Relaxed structures: Rb2ZnGeSe4

Biaxial strain was applied to Rb2ZnGeSe4 in the (100) plane. Positive strain is tensile. Indices refer to the conventional cell of the ordered crystal (I-42m). The atoms and the rest of the lattice relaxed, so that the only stress is the imposed one.

Rb2ZnGeSe4 (I-42m), relaxed in LDA (GPAW):
{"group": "I-42m", "cell": {"a": 7.997, "c": 6.47}, "sites": [["Ge", "2b", 0, 0, 0.5], ["Rb", "4c", 0, 0.5, 0], ["Se", "8i", 0.1591, 0.1591, 0.7395], ["Zn", "2a", 0, 0, 0]]}

Rb2ZnGeSe4 (I-42m), relaxed in r2SCAN+rVV10 (our DFT code):
{"group": "I-42m", "cell": {"a": 8.183, "c": 6.58}, "sites": [["Ge", "2b", 0, 0, 0.5], ["Rb", "4c", 0, 0.5, 0], ["Se", "8i", 0.1561, 0.1561, 0.7362], ["Zn", "2a", 0, 0, 0]]}

Rb2ZnGeSe4 (I-42m), -1% biaxial strain in the (100) plane, relaxed in r2SCAN (our DFT code):
{"group": "I222", "cell": {"a": 6.557, "b": 8.211, "c": 8.341}, "sites": [["Ge", "2b", 0, 0.5, 0.5], ["Rb", "2c", 0, 0, 0.5], ["Rb", "2d", 0, 0.5, 0], ["Se", "8k", 0.236, 0.3453, 0.6545], ["Zn", "2a", 0, 0, 0]]}

Rb2ZnGeSe4 (I-42m), -1% biaxial strain in the (100) plane, relaxed in PBEsol (our DFT code):
{"group": "I222", "cell": {"a": 6.508, "b": 8.077, "c": 8.205}, "sites": [["Ge", "2b", 0, 0.5, 0.5], ["Rb", "2c", 0, 0, 0.5], ["Rb", "2d", 0, 0.5, 0], ["Se", "8k", 0.2379, 0.3423, 0.6576], ["Zn", "2a", 0, 0, 0]]}

Rb2ZnGeSe4 (I-42m), -1% biaxial strain in the (100) plane, relaxed in LDA (GPAW):
{"group": "I222", "cell": {"a": 6.405, "b": 7.917, "c": 8.047}, "sites": [["Ge", "2b", 0, 0.5, 0.5], ["Rb", "2c", 0, 0, 0.5], ["Rb", "2d", 0, 0.5, 0], ["Se", "8k", 0.2399, 0.34, 0.6601], ["Zn", "2a", 0, 0, 0]]}

Rb2ZnGeSe4 (I-42m), -1% biaxial strain in the (100) plane, relaxed in BEEF-vdW (VASP):
{"group": "I222", "cell": {"a": 6.723, "b": 8.399, "c": 8.526}, "sites": [["Ge", "2b", 0, 0.5, 0.5], ["Rb", "2c", 0, 0, 0.5], ["Rb", "2d", 0, 0.5, 0], ["Se", "8k", 0.2349, 0.3464, 0.6533], ["Zn", "2a", 0, 0, 0]]}

Rb2ZnGeSe4 (I-42m), -1% biaxial strain in the (100) plane, relaxed in r2SCAN+rVV10 (our DFT code):
{"group": "I222", "cell": {"a": 6.514, "b": 8.101, "c": 8.23}, "sites": [["Ge", "2b", 0, 0.5, 0.5], ["Rb", "2c", 0, 0, 0.5], ["Rb", "2d", 0, 0.5, 0], ["Se", "8k", 0.2366, 0.3431, 0.6569], ["Zn", "2a", 0, 0, 0]]}

Rb2ZnGeSe4 (I-42m), -2% biaxial strain in the (100) plane, relaxed in r2SCAN (our DFT code):
{"group": "I222", "cell": {"a": 6.49, "b": 8.128, "c": 8.39}, "sites": [["Ge", "2b", 0, 0.5, 0.5], ["Rb", "2c", 0, 0, 0.5], ["Rb", "2d", 0, 0.5, 0], ["Se", "8k", 0.2364, 0.3443, 0.6553], ["Zn", "2a", 0, 0, 0]]}

Rb2ZnGeSe4 (I-42m), -2% biaxial strain in the (100) plane, relaxed in PBEsol (our DFT code):
{"group": "I222", "cell": {"a": 6.442, "b": 7.996, "c": 8.254}, "sites": [["Ge", "2b", 0, 0.5, 0.5], ["Rb", "2c", 0, 0, 0.5], ["Rb", "2d", 0, 0.5, 0], ["Se", "8k", 0.2382, 0.3414, 0.6585], ["Zn", "2a", 0, 0, 0]]}

Rb2ZnGeSe4 (I-42m), -2% biaxial strain in the (100) plane, relaxed in LDA (GPAW):
{"group": "I222", "cell": {"a": 6.341, "b": 7.837, "c": 8.1}, "sites": [["Ge", "2b", 0, 0.5, 0.5], ["Rb", "2c", 0, 0, 0.5], ["Rb", "2d", 0, 0.5, 0], ["Se", "8k", 0.2403, 0.3392, 0.6611], ["Zn", "2a", 0, 0, 0]]}

Rb2ZnGeSe4 (I-42m), -2% biaxial strain in the (100) plane, relaxed in BEEF-vdW (VASP):
{"group": "I222", "cell": {"a": 6.655, "b": 8.314, "c": 8.572}, "sites": [["Ge", "2b", 0, 0.5, 0.5], ["Rb", "2c", 0, 0, 0.5], ["Rb", "2d", 0, 0.5, 0], ["Se", "8k", 0.2353, 0.3455, 0.654], ["Zn", "2a", 0, 0, 0]]}

Rb2ZnGeSe4 (I-42m), -2% biaxial strain in the (100) plane, relaxed in r2SCAN+rVV10 (our DFT code):
{"group": "I222", "cell": {"a": 6.448, "b": 8.019, "c": 8.281}, "sites": [["Ge", "2b", 0, 0.5, 0.5], ["Rb", "2c", 0, 0, 0.5], ["Rb", "2d", 0, 0.5, 0], ["Se", "8k", 0.237, 0.3423, 0.6578], ["Zn", "2a", 0, 0, 0]]}

Rb2ZnGeSe4 (I-42m), -3% biaxial strain in the (100) plane, relaxed in r2SCAN (our DFT code):
{"group": "I222", "cell": {"a": 6.424, "b": 8.045, "c": 8.443}, "sites": [["Ge", "2b", 0, 0.5, 0.5], ["Rb", "2c", 0, 0, 0.5], ["Rb", "2d", 0, 0.5, 0], ["Se", "8k", 0.2368, 0.3435, 0.6562], ["Zn", "2a", 0, 0, 0]]}

Rb2ZnGeSe4 (I-42m), -3% biaxial strain in the (100) plane, relaxed in PBEsol (our DFT code):
{"group": "I222", "cell": {"a": 6.377, "b": 7.914, "c": 8.307}, "sites": [["Ge", "2b", 0, 0.5, 0.5], ["Rb", "2c", 0, 0, 0.5], ["Rb", "2d", 0, 0.5, 0], ["Se", "8k", 0.2386, 0.3405, 0.6595], ["Zn", "2a", 0, 0, 0]]}

Rb2ZnGeSe4 (I-42m), -3% biaxial strain in the (100) plane, relaxed in LDA (GPAW):
{"group": "I222", "cell": {"a": 6.276, "b": 7.757, "c": 8.157}, "sites": [["Ge", "2b", 0, 0.5, 0.5], ["Rb", "2c", 0, 0, 0.5], ["Rb", "2d", 0, 0.5, 0], ["Se", "8k", 0.2406, 0.3384, 0.6621], ["Zn", "2a", 0, 0, 0]]}

Rb2ZnGeSe4 (I-42m), -3% biaxial strain in the (100) plane, relaxed in BEEF-vdW (VASP):
{"group": "I222", "cell": {"a": 6.587, "b": 8.23, "c": 8.621}, "sites": [["Ge", "2b", 0, 0.5, 0.5], ["Rb", "2c", 0, 0, 0.5], ["Rb", "2d", 0, 0.5, 0], ["Se", "8k", 0.2357, 0.3445, 0.6548], ["Zn", "2a", 0, 0, 0]]}

Rb2ZnGeSe4 (I-42m), -3% biaxial strain in the (100) plane, relaxed in r2SCAN+rVV10 (our DFT code):
{"group": "I222", "cell": {"a": 6.383, "b": 7.938, "c": 8.335}, "sites": [["Ge", "2b", 0, 0.5, 0.5], ["Rb", "2c", 0, 0, 0.5], ["Rb", "2d", 0, 0.5, 0], ["Se", "8k", 0.2374, 0.3415, 0.6587], ["Zn", "2a", 0, 0, 0]]}

Rb2ZnGeSe4 (I-42m), -3% biaxial strain in the (100) plane, other dimensions held, relaxed in r2SCAN (our DFT code):
{"group": "I222", "cell": {"a": 6.424, "b": 8.045, "c": 8.294}, "sites": [["Ge", "2b", 0, 0.5, 0.5], ["Rb", "2c", 0, 0, 0.5], ["Rb", "2d", 0, 0.5, 0], ["Se", "8k", 0.237, 0.3425, 0.6575], ["Zn", "2a", 0, 0, 0]]}

Rb2ZnGeSe4 (I-42m), -3% biaxial strain in the (100) plane, other dimensions held, relaxed in PBEsol (our DFT code):
{"group": "I222", "cell": {"a": 6.377, "b": 7.914, "c": 8.159}, "sites": [["Ge", "2b", 0, 0.5, 0.5], ["Rb", "2c", 0, 0, 0.5], ["Rb", "2d", 0, 0.5, 0], ["Se", "8k", 0.2388, 0.3394, 0.6608], ["Zn", "2a", 0, 0, 0]]}

Rb2ZnGeSe4 (I-42m), -3% biaxial strain in the (100) plane, other dimensions held, relaxed in LDA (GPAW):
{"group": "I222", "cell": {"a": 6.276, "b": 7.757, "c": 7.997}, "sites": [["Ge", "2b", 0, 0.5, 0.5], ["Rb", "2c", 0, 0, 0.5], ["Rb", "2d", 0, 0.5, 0], ["Se", "8k", 0.2409, 0.3371, 0.6634], ["Zn", "2a", 0, 0, 0]]}

Rb2ZnGeSe4 (I-42m), -3% biaxial strain in the (100) plane, other dimensions held, relaxed in BEEF-vdW (VASP):
{"group": "I222", "cell": {"a": 6.587, "b": 8.23, "c": 8.484}, "sites": [["Ge", "2b", 0, 0.5, 0.5], ["Rb", "2c", 0, 0, 0.5], ["Rb", "2d", 0, 0.5, 0], ["Se", "8k", 0.2359, 0.3437, 0.6561], ["Zn", "2a", 0, 0, 0]]}

Rb2ZnGeSe4 (I-42m), -3% biaxial strain in the (100) plane, other dimensions held, relaxed in r2SCAN+rVV10 (our DFT code):
{"group": "I222", "cell": {"a": 6.383, "b": 7.938, "c": 8.183}, "sites": [["Ge", "2b", 0, 0.5, 0.5], ["Rb", "2c", 0, 0, 0.5], ["Rb", "2d", 0, 0.5, 0], ["Se", "8k", 0.2376, 0.3404, 0.66], ["Zn", "2a", 0, 0, 0]]}
